Relaxed structures: La2PdAs2

One point defect at a time was put into La2PdAs2: As-on-Pd antisite; La-on-Pd antisite; La interstitial. The perfect cell has 30 atoms. Its lattice was held, and the atoms relaxed.

A neutral As-on-Pd antisite in La2PdAs2 (P63/mmc), 30-atom cell, relaxed in r2SCAN:
{"group": "P-62m", "cell": {"a": 7.623, "c": 15.153}, "sites": [["As", "1a", 0, 0, 0], ["As", "2e", 0, 0, 0.2561], ["As", "3f", 0, 0.357, 0], ["As", "3g", 0, 0.6673, 0.5], ["As", "4h", "1/3", "2/3", 0.2498], ["La", "6i", 0, 0.3356, 0.3688], ["La", "6i", 0, 0.6749, 0.1362], ["Pd", "1b", 0, 0, 0.5], ["Pd", "2c", "1/3", "2/3", 0], ["Pd", "2d", "1/3", "2/3", 0.5]]}

A neutral As-on-Pd antisite in La2PdAs2 (P63/mmc), 30-atom cell, relaxed in PBEsol:
{"group": "P-62m", "cell": {"a": 7.541, "c": 14.912}, "sites": [["As", "1a", 0, 0, 0], ["As", "2e", 0, 0, 0.2559], ["As", "3f", 0, 0.354, 0], ["As", "3g", 0, 0.6675, 0.5], ["As", "4h", "1/3", "2/3", 0.2498], ["La", "6i", 0, 0.3358, 0.3684], ["La", "6i", 0, 0.6744, 0.1365], ["Pd", "1b", 0, 0, 0.5], ["Pd", "2c", "1/3", "2/3", 0], ["Pd", "2d", "1/3", "2/3", 0.5]]}

A neutral La-on-Pd antisite in La2PdAs2 (P63/mmc), 30-atom cell, relaxed in r2SCAN:
{"group": "P31m", "cell": {"a": 7.623, "c": 15.153}, "sites": [["As", "1a", 0, 0, 0.0015], ["As", "1a", 0, 0, 0.5029], ["As", "2b", "1/3", "2/3", 0.5041], ["As", "2b", "1/3", "2/3", 0.9933], ["As", "3c", 0, 0.3426, 0.265], ["As", "3c", 0, 0.6659, 0.748], ["La", "1a", 0, 0, 0.1962], ["La", "3c", 0, 0.3267, 0.8811], ["La", "3c", 0, 0.3353, 0.6216], ["La", "3c", 0, 0.6276, 0.1103], ["La", "3c", 0, 0.666, 0.3914], ["Pd", "1a", 0, 0, 0.7511], ["Pd", "2b", "1/3", "2/3", 0.2541], ["Pd", "2b", "1/3", "2/3", 0.7578]]}

A neutral La-on-Pd antisite in La2PdAs2 (P63/mmc), 30-atom cell, relaxed in PBEsol:
{"group": "P31m", "cell": {"a": 7.541, "c": 14.912}, "sites": [["As", "1a", 0, 0, 0.0006], ["As", "1a", 0, 0, 0.5035], ["As", "2b", "1/3", "2/3", 0.5034], ["As", "2b", "1/3", "2/3", 0.9929], ["As", "3c", 0, 0.3434, 0.2653], ["As", "3c", 0, 0.6658, 0.7464], ["La", "1a", 0, 0, 0.1959], ["La", "3c", 0, 0.3267, 0.8815], ["La", "3c", 0, 0.3359, 0.6212], ["La", "3c", 0, 0.6313, 0.1106], ["La", "3c", 0, 0.6677, 0.3911], ["Pd", "1a", 0, 0, 0.752], ["Pd", "2b", "1/3", "2/3", 0.2546], ["Pd", "2b", "1/3", "2/3", 0.7604]]}

A neutral La interstitial in La2PdAs2 (P63/mmc), 30-atom cell, relaxed in r2SCAN:
{"group": "P31m", "cell": {"a": 7.623, "c": 15.153}, "sites": [["As", "1a", 0, 0, 0.2138], ["As", "2b", "1/3", "2/3", 0.2409], ["As", "3c", 0, 0.3366, 0.7558], ["As", "3c", 0, 0.6665, 0.9977], ["As", "3c", 0, 0.6753, 0.5113], ["La", "1a", 0, 0, 0.4074], ["La", "1a", 0, 0, 0.636], ["La", "1a", 0, 0, 0.8851], ["La", "2b", "1/3", "2/3", 0.6234], ["La", "2b", "1/3", "2/3", 0.8842], ["La", "3c", 0, 0.3377, 0.1126], ["La", "3c", 0, 0.3928, 0.3805], ["Pd", "3c", 0, 0.6689, 0.752], ["Pd", "3c", 0, 0.6791, 0.2571]]}

A neutral La interstitial in La2PdAs2 (P63/mmc), 30-atom cell, relaxed in PBEsol:
{"group": "P31m", "cell": {"a": 7.541, "c": 14.912}, "sites": [["As", "1a", 0, 0, 0.2171], ["As", "2b", "1/3", "2/3", 0.2403], ["As", "3c", 0, 0.3362, 0.7583], ["As", "3c", 0, 0.6675, 0.9984], ["As", "3c", 0, 0.6726, 0.5114], ["La", "1a", 0, 0, 0.4121], ["La", "1a", 0, 0, 0.6344], ["La", "1a", 0, 0, 0.8845], ["La", "2b", "1/3", "2/3", 0.6229], ["La", "2b", "1/3", "2/3", 0.8842], ["La", "3c", 0, 0.3385, 0.1125], ["La", "3c", 0, 0.3887, 0.3807], ["Pd", "3c", 0, 0.6686, 0.748], ["Pd", "3c", 0, 0.6778, 0.2565]]}
